Relaxed structures: P63/mcm Ta5N6(0001) on Pnma GeSe(100)

3 cells of Ta5N6(0001) on 4 of GeSe(100), with [01-10] along [021]; the film is strained by +2.0% and −2.5% in the plane and +0.2% along its normal. The learned potential PET-MAD placed the film on the substrate, for up to three pairs of terminations. DFT then relaxed up to 6 Å on each side of the interface, with the rest of the substrate held and the rest of the film rigid, and the same atoms of each slab alone.

The interface (40 Ge, 54 N, 40 Se and 45 Ta atoms), relaxed in r2SCAN+rVV10:
179
Lattice="7.5709 4.5711 0 -7.5709 4.5711 0 0 0 56" pbc="T T F"
Ge -0.952 2.819 7.251
Ge 2.833 2.819 7.251
Ge -0.952 7.391 7.251
Ge 2.833 7.391 7.251
Se -6.628 4.536 7.463
Se -2.842 4.536 7.463
Se 0.943 4.536 7.463
Se 4.729 4.536 7.463
Se -0.948 2.262 9.724
Se 2.837 2.262 9.724
Se -0.948 6.833 9.724
Se 2.837 6.833 9.724
Ge -6.627 5.123 9.94
Ge -2.841 5.123 9.94
Ge 0.944 5.123 9.94
Ge 4.729 5.123 9.94
Ge -4.732 4.04 12.767
Ge -0.946 4.04 12.767
Ge 2.839 4.04 12.767
Ge 6.625 4.04 12.767
Se -2.839 2.337 13.035
Se 0.946 2.337 13.035
Se -2.839 6.908 13.035
Se 0.946 6.908 13.035
Se -4.732 4.623 15.264
Se -0.946 4.623 15.264
Se 2.839 4.623 15.264
Se 6.625 4.623 15.264
Ge -2.839 1.754 15.531
Ge 0.946 1.754 15.531
Ge -2.839 6.325 15.531
Ge 0.946 6.325 15.531
Ge -0.946 2.817 18.219
Ge 2.839 2.817 18.219
Ge -0.946 7.388 18.219
Ge 2.839 7.388 18.219
Se -6.625 4.519 18.487
Se -2.839 4.519 18.487
Se 0.946 4.519 18.487
Se 4.732 4.519 18.487
Se -0.946 2.234 20.716
Se 2.839 2.234 20.716
Se -0.946 6.805 20.716
Se 2.839 6.805 20.716
Ge -6.625 5.103 20.984
Ge -2.839 5.103 20.984
Ge 0.946 5.103 20.984
Ge 4.732 5.103 20.984
Ge -4.732 4.04 23.672
Ge -0.946 4.04 23.672
Ge 2.839 4.04 23.672
Ge 6.625 4.04 23.672
Se -2.839 2.337 23.939
Se 0.946 2.337 23.939
Se -2.839 6.908 23.939
Se 0.946 6.908 23.939
Se -4.732 4.623 26.168
Se -0.946 4.623 26.168
Se 2.839 4.623 26.168
Se 6.625 4.623 26.168
Ge -2.839 1.754 26.436
Ge 0.946 1.754 26.436
Ge -2.839 6.325 26.436
Ge 0.946 6.325 26.436
Ge -0.911 3.245 28.661
Ge -4.563 2.852 29.077
Ge 2.639 2.801 29.186
Se -6.533 4.342 29.344
Se 4.63 4.339 29.302
Ge -1.011 7.148 29.328
Se -2.752 4.718 29.488
Se 0.91 4.722 29.546
Se -0.924 1.646 31.389
Se 3.343 7.03 31.588
Se 2.48 2.372 31.682
Ge 4.59 4.833 31.717
Ge -6.466 4.807 31.773
Se -1.028 6.967 31.864
Ge -2.481 4.639 32.166
Ge 0.607 4.782 32.231
Ta 4.329 2.717 33.626
Ta -0.731 2.826 33.686
Ta 1.766 7.262 33.678
N 0.112 1.316 34.697
N -2.37 2.742 34.731
N 2.706 2.736 34.735
N -4.979 4.185 34.697
N 5.127 4.181 34.714
N -2.415 5.87 34.746
N 2.633 5.858 34.729
N 0.084 4.256 34.776
N 0.153 7.288 34.766
Ta -1.577 1.166 36.004
Ta -4.044 2.769 36.026
Ta 1.014 2.767 36.03
Ta -6.662 4.314 36.016
Ta 3.444 4.306 36.02
Ta -4.106 5.733 36.017
Ta 0.949 5.738 36.048
Ta -1.522 7.339 36.042
Ta -1.615 4.315 36.056
N 0.12 1.258 37.364
N -2.387 2.712 37.38
N 2.659 2.714 37.384
N -4.938 4.26 37.367
N 0.117 4.254 37.396
N 5.165 4.262 37.373
N -2.41 5.819 37.389
N 2.651 5.82 37.376
N 0.132 7.294 37.398
Ta 1.814 1.18 38.611
Ta -0.703 2.761 38.569
Ta 4.343 2.768 38.556
Ta -0.711 5.763 38.619
Ta 4.338 5.756 38.608
Ta 1.828 7.338 38.561
N -1.555 1.248 39.868
N -4.078 2.709 39.867
N 0.969 2.709 39.867
N -6.561 4.261 39.862
N -1.513 4.261 39.862
N 3.534 4.262 39.862
N -4.079 5.819 39.868
N 0.968 5.819 39.868
N -1.555 7.28 39.867
Ta 0.122 1.179 41.205
Ta -2.403 2.777 41.206
Ta 2.644 2.778 41.206
Ta -4.865 4.262 41.206
Ta 0.182 4.262 41.206
Ta 5.229 4.262 41.206
Ta -2.402 5.75 41.205
Ta 2.646 5.75 41.205
Ta 0.12 7.349 41.206
N -1.554 1.248 42.544
N -4.078 2.706 42.544
N 0.97 2.706 42.544
N -6.558 4.266 42.549
N -1.511 4.266 42.549
N 3.536 4.266 42.549
N -4.077 5.819 42.544
N 0.97 5.819 42.544
N -1.554 7.277 42.544
Ta 1.816 1.209 43.843
Ta -0.717 2.746 43.823
Ta 4.33 2.746 43.823
Ta -0.708 5.78 43.843
Ta 4.339 5.78 43.843
Ta 1.806 7.317 43.823
N 0.11 1.242 45.096
N -2.384 2.731 45.098
N 2.663 2.731 45.098
N -4.949 4.253 45.086
N 0.098 4.253 45.086
N 5.145 4.253 45.086
N -2.413 5.813 45.096
N 2.634 5.813 45.096
N 0.14 7.302 45.098
Ta -1.579 1.159 46.418
Ta -4.042 2.758 46.408
Ta 1.005 2.758 46.408
Ta -6.652 4.308 46.422
Ta -1.605 4.308 46.422
Ta 3.442 4.308 46.422
Ta -4.103 5.731 46.418
Ta 0.944 5.731 46.418
Ta -1.518 7.329 46.408
N 0.105 1.281 47.769
N -2.363 2.733 47.769
N 2.685 2.733 47.769
N -4.962 4.213 47.773
N 0.085 4.213 47.773
N 5.132 4.213 47.773
N -2.419 5.852 47.769
N 2.629 5.852 47.769
N 0.161 7.304 47.769
Ta -0.71 2.74 48.686
Ta 4.337 2.74 48.686
Ta 1.813 7.311 48.686

The strained slab of P63/mcm Ta5N6(0001) alone (54 N and 45 Ta atoms), relaxed in r2SCAN+rVV10:
99
Lattice="7.5709 4.5711 0 -7.5709 4.5711 0 0 0 28" pbc="T T F"
Ta -0.671 2.728 6.557
Ta 4.376 2.728 6.557
Ta 1.852 7.299 6.557
N 0.155 1.262 7.476
N -2.337 2.713 7.474
N 2.71 2.713 7.474
N -4.918 4.212 7.473
N 0.129 4.212 7.473
N 5.176 4.212 7.473
N -2.369 5.833 7.475
N 2.678 5.833 7.475
N 0.186 7.284 7.474
Ta -1.545 1.14 8.81
Ta -3.995 2.751 8.825
Ta 1.052 2.751 8.825
Ta -6.623 4.303 8.815
Ta -1.575 4.303 8.815
Ta 3.472 4.303 8.815
Ta -4.069 5.711 8.81
Ta 0.979 5.711 8.809
Ta -1.471 7.322 8.825
N -4.902 4.234 10.148
N 0.145 4.234 10.148
N 5.192 4.234 10.148
N 0.161 1.247 10.151
N -2.334 2.697 10.158
N 2.713 2.697 10.158
N -2.362 5.818 10.151
N 2.685 5.818 10.151
N 0.189 7.268 10.158
Ta 1.855 1.163 11.414
Ta -0.659 2.756 11.38
Ta 4.389 2.756 11.379
Ta -0.668 5.734 11.414
Ta 4.379 5.734 11.414
Ta 1.865 7.327 11.38
N -1.518 1.233 12.663
N -4.041 2.694 12.661
N 1.006 2.694 12.661
N -6.524 4.247 12.656
N -1.476 4.247 12.656
N 3.571 4.247 12.656
N -4.042 5.804 12.663
N 1.006 5.804 12.663
N -1.518 7.265 12.661
Ta 0.159 1.164 13.999
Ta -2.366 2.763 14
Ta 2.681 2.763 14
Ta -4.828 4.247 14.001
Ta 0.219 4.247 14.001
Ta 5.266 4.247 14.001
Ta -2.365 5.735 13.999
Ta 2.683 5.735 13.999
Ta 0.157 7.334 14
N -1.516 1.233 15.339
N -4.041 2.691 15.338
N 1.007 2.691 15.338
N -6.521 4.251 15.343
N -1.474 4.251 15.343
N 3.573 4.251 15.343
N -4.04 5.804 15.339
N 1.007 5.804 15.339
N -1.517 7.262 15.338
Ta 1.853 1.194 16.638
Ta -0.68 2.731 16.617
Ta 4.367 2.731 16.617
Ta -0.671 5.765 16.638
Ta 4.376 5.765 16.638
Ta 1.843 7.302 16.617
N 0.147 1.226 17.891
N -2.347 2.716 17.892
N 2.7 2.716 17.892
N -4.912 4.238 17.88
N 0.135 4.238 17.88
N 5.182 4.238 17.88
N -2.377 5.798 17.891
N 2.671 5.798 17.891
N 0.177 7.287 17.892
Ta -1.542 1.144 19.212
Ta -4.005 2.743 19.203
Ta 1.043 2.743 19.203
Ta -6.615 4.293 19.217
Ta -1.568 4.293 19.217
Ta 3.479 4.293 19.217
Ta -4.066 5.716 19.212
Ta 0.981 5.716 19.212
Ta -1.481 7.314 19.203
N 0.142 1.266 20.563
N -2.326 2.718 20.563
N 2.721 2.718 20.563
N -4.925 4.198 20.568
N 0.122 4.198 20.568
N 5.169 4.198 20.568
N -2.382 5.837 20.563
N 2.666 5.837 20.563
N 0.198 7.289 20.563
Ta -0.673 2.725 21.48
Ta 4.374 2.725 21.48
Ta 1.85 7.296 21.48
